Relaxed point defects in ZnBeS2 (I-42d)

Each is one defect in a periodic cell, named by the atoms that it adds and removes. Nearby atoms may have rearranged, and its site needn't be the most stable one. Unless it was free, the lattice is the bulk crystal's, which may come from another functional.

P in place of one S atom (Be12PS23Zn12, charge +3), loosely relaxed in HSE06:
48
Lattice="2.5759 -7.7278 -5.0632 2.5759 7.7278 -5.0632 7.7278 -2.5759 5.0632" pbc="T T T"
P 5.764 0.678 -7.856
Zn 5.021 -2.673 -7.734
Be 8.119 -0.203 -7.265
S 6.329 -0.976 -6.566
S 3.989 0.968 -6.622
S 3.827 -4.066 -6.334
Be 5.42 -4.847 -5.402
Zn 12.755 -2.703 -4.977
Be 5.13 0.02 -5.02
Zn 7.962 -2.888 -4.842
S 11.222 -4.021 -3.866
S 6.243 1.297 -3.866
S 6.211 -3.902 -3.787
S 4.047 -1.263 -3.831
S 9.194 -1.288 -3.838
S 4.055 3.868 -3.841
Be 10.193 -2.698 -2.647
Zn 7.701 -0.009 -2.59
Be 5.133 2.543 -2.602
Zn 7.776 -5.212 -2.548
Be 5.163 -2.493 -2.549
Zn 2.55 -0.002 -2.548
Zn 2.493 -4.694 -2.269
S 8.988 1.482 -1.368
S 6.431 3.637 -1.369
S 8.99 -3.684 -1.291
S 6.452 -1.448 -1.305
S 3.876 1.459 -1.314
S 9.076 -8.857 -1.212
S 6.539 -6.589 -1.152
S 1.274 -1.418 -1.22
S 3.965 -3.514 -1.144
Be 7.712 -2.565 -0.051
Be 7.636 2.459 -0.095
Be 7.82 -7.755 0.033
Zn 5.174 -5.117 0.041
Zn 10.301 -5.109 -0.023
Be 2.551 -2.484 0.04
Zn 5.166 -0.01 -0.027
Zn 10.115 0.217 0.117
S 8.849 -1.31 1.215
S 6.608 1.213 1.248
S 8.845 -6.388 1.274
S 6.647 -3.818 1.258
S 3.674 -1.212 1.291
Be 7.725 -5.076 2.532
Zn 5.203 -2.557 2.542
Be 7.727 -0.066 2.504

P in place of one S atom (Be12PS23Zn12, charge +2, atomic moments summing to 0.6 μB), relaxed in HSE06:
48
Lattice="2.5759 -7.7278 -5.0632 2.5759 7.7278 -5.0632 7.7278 -2.5759 5.0632" pbc="T T T"
Zn 5.176 -2.556 -7.654
Be 7.84 0.013 -7.389
Zn 5.072 2.667 -7.379
S 3.809 -4 -6.472
S 6.424 -1.084 -6.325
S 3.869 1.058 -6.303
Be 5.105 -5.182 -5.483
Zn 8.009 -2.351 -5.307
Be 5.155 -0.01 -5.016
Be 10.367 -0.007 -4.964
Zn 7.74 2.58 -4.996
Be 5.109 5.209 -4.984
S 11.396 -3.855 -3.805
S 4.068 -1.356 -3.82
S 6.263 1.277 -3.796
S 4.041 3.874 -3.81
S 9.227 -1.277 -3.737
P 4.476 -5.98 -3.625
S 5.841 -4.346 -3.629
Zn 2.569 -0.025 -2.629
Be 5.158 2.583 -2.601
Zn 7.797 -5.266 -2.472
Be 10.306 -2.597 -2.52
Zn 7.708 0.005 -2.507
Be 10.309 2.579 -2.519
Be 5.024 -2.592 -2.438
S 3.895 1.435 -1.407
S 9.012 -8.773 -1.286
S 8.998 -3.697 -1.298
S 1.318 -1.454 -1.271
S 6.418 -1.529 -1.305
S 9.021 1.482 -1.273
S 6.446 3.669 -1.301
S 6.511 -6.637 -1.117
S 3.835 -3.63 -1.116
Zn 10.068 4.977 -0.279
Zn 5.141 -0.01 -0.061
Zn 10.299 -5.162 -0.024
Be 7.712 -2.598 -0.031
Zn 10.29 0.003 -0.002
Be 7.731 2.568 -0.019
S 8.811 -1.307 1.215
S 6.601 1.278 1.191
S 8.886 -6.437 1.309
S 6.643 -3.851 1.283
S 3.634 -1.178 1.294
Be 7.715 -0.001 2.432
Zn 5.154 -2.544 2.483

P in place of one S atom (Be12PS23Zn12, charge +1), loosely relaxed in HSE06:
48
Lattice="2.5759 -7.7278 -5.0632 2.5759 7.7278 -5.0632 7.7278 -2.5759 5.0632" pbc="T T T"
Zn 5.15 -2.596 -7.606
Be 7.677 0.042 -7.264
Zn 4.968 2.729 -7.348
S 3.894 -4.098 -6.331
S 3.869 1.053 -6.324
S 6.409 -1.166 -6.241
Be 5.276 -5.208 -5.152
Zn 2.612 -2.599 -5.089
Zn 7.715 2.57 -5.069
Zn 2.59 7.683 -5.05
Zn 7.734 -2.615 -5.011
Be 10.312 -0.052 -5.029
Be 5.146 -0.031 -5.031
P 4.425 -6.839 -4.004
S 4.066 3.911 -3.856
S 6.256 -3.907 -3.789
S 11.394 -3.895 -3.813
S 4.048 -1.312 -3.798
S 9.215 -1.321 -3.783
S 6.271 1.28 -3.831
Be 5.161 -2.588 -2.564
Zn 2.577 0.001 -2.57
Be 10.278 2.523 -2.601
Be 5.19 2.606 -2.639
Zn 7.743 -5.173 -2.534
Be 10.3 -2.619 -2.546
Zn 7.727 -0.022 -2.545
Zn 8.001 4.945 -2.307
S 1.214 -1.495 -1.404
S 3.939 1.512 -1.411
S 9.033 -8.823 -1.262
S 9.025 -3.698 -1.265
S 6.427 -1.486 -1.274
S 9.006 1.457 -1.294
S 6.438 3.685 -1.296
S 6.499 -6.623 -1.182
S 3.874 -3.631 -1.237
Be 2.449 -2.496 -0.097
Zn 5.185 0.075 -0.089
Be 7.745 -2.567 -0.035
Zn 10.293 0.001 -0.001
Be 7.725 2.549 -0.011
S 3.261 -0.812 1.028
S 8.857 -6.476 1.24
S 6.641 -3.883 1.205
S 8.826 -1.288 1.241
S 6.63 1.272 1.257
Be 7.752 -0.01 2.513

P in place of one S atom (Be12PS23Zn12, atomic moments summing to 0.6 μB), relaxed in HSE06:
48
Lattice="2.5759 -7.7278 -5.0632 2.5759 7.7278 -5.0632 7.7278 -2.5759 5.0632" pbc="T T T"
Zn 5.156 -2.556 -7.617
Zn 5.092 2.554 -7.567
Be 7.737 0.011 -7.501
S 3.868 -4.03 -6.358
S 6.439 -1.117 -6.303
S 3.853 1.07 -6.317
Be 5.182 -5.125 -5.11
Zn 2.586 -2.576 -5.072
Be 5.156 -0.015 -5.052
Zn 7.742 -2.576 -5.05
Zn 12.841 -2.516 -5.031
P 4.148 -6.481 -3.848
S 6.268 -3.853 -3.8
S 11.381 -3.867 -3.811
S 4.046 -1.289 -3.792
S 9.215 -1.284 -3.79
S 6.257 1.286 -3.802
S 4.052 3.871 -3.817
Be 5.161 2.585 -2.556
Zn 7.723 -5.159 -2.536
Be 5.157 -2.58 -2.547
Be 10.291 -2.594 -2.536
Zn 2.571 0.005 -2.531
Zn 7.729 -0.007 -2.533
S 8.994 -8.809 -1.294
S 3.863 -3.694 -1.29
S 9.007 -3.68 -1.264
S 1.268 -1.455 -1.261
S 6.429 -1.477 -1.265
S 3.882 1.491 -1.303
S 9.013 1.479 -1.274
S 6.44 3.687 -1.282
S 6.466 -6.623 -1.227
Be 7.738 -7.729 0.008
Zn 5.152 -5.152 0.002
Be 2.554 -2.568 -0.02
Be 7.722 -2.575 -0.007
Zn 5.139 0.013 -0.01
Zn 10.294 0.005 0.002
Be 7.717 2.578 -0.014
S 3.644 -1.264 1.248
S 6.618 1.293 1.25
S 8.839 -6.435 1.267
S 6.622 -3.857 1.259
S 8.821 -1.285 1.26
Be 7.723 -5.14 2.537
Zn 5.143 -2.563 2.517
Be 7.723 0.013 2.52

P in place of one S atom (Be12PS23Zn12, charge -1), relaxed in HSE06:
48
Lattice="2.5759 -7.7278 -5.0632 2.5759 7.7278 -5.0632 7.7278 -2.5759 5.0632" pbc="T T T"
Zn 5.148 -2.547 -7.611
S 3.868 -4.028 -6.36
S 6.44 -1.108 -6.314
S 3.849 1.099 -6.317
Be 5.136 -5.153 -5.069
Zn 2.574 -2.596 -5.057
Zn 7.73 -2.569 -5.056
Be 5.14 -0.005 -5.073
Zn 2.622 -7.679 -5.013
P 4.084 -6.439 -3.804
S 11.38 -3.861 -3.813
S 6.264 -3.84 -3.799
S 4.042 -1.286 -3.795
S 9.214 -1.286 -3.793
S 6.257 1.293 -3.81
S 4.049 3.872 -3.807
Zn 2.636 -5.2 -2.584
Be 5.145 -7.718 -2.539
Zn 7.708 -5.154 -2.534
Be 5.146 -2.578 -2.529
Be 10.303 -2.585 -2.524
Zn 2.567 0.004 -2.514
Zn 7.734 0.002 -2.541
Be 5.153 2.576 -2.549
S 9.001 -8.825 -1.279
S 3.857 -3.655 -1.256
S 9.006 -3.682 -1.257
S 1.276 -1.489 -1.287
S 6.441 -1.463 -1.27
S 3.877 1.493 -1.293
S 9.004 1.478 -1.262
S 6.44 3.68 -1.278
S 6.458 -6.635 -1.25
Be 7.742 -7.719 0.001
Zn 5.149 -5.148 -0.031
Be 2.573 -2.563 -0.014
Be 7.721 -2.573 -0.002
Zn 5.121 0.005 -0.001
Zn 10.303 -0.001 -0.001
Be 7.71 2.58 0
S 8.823 -6.437 1.277
S 6.629 -3.87 1.256
S 3.683 -1.304 1.27
S 8.817 -1.279 1.267
S 6.61 1.287 1.258
Be 7.73 -5.161 2.523
Zn 5.165 -2.575 2.521
Be 7.711 0.005 2.537
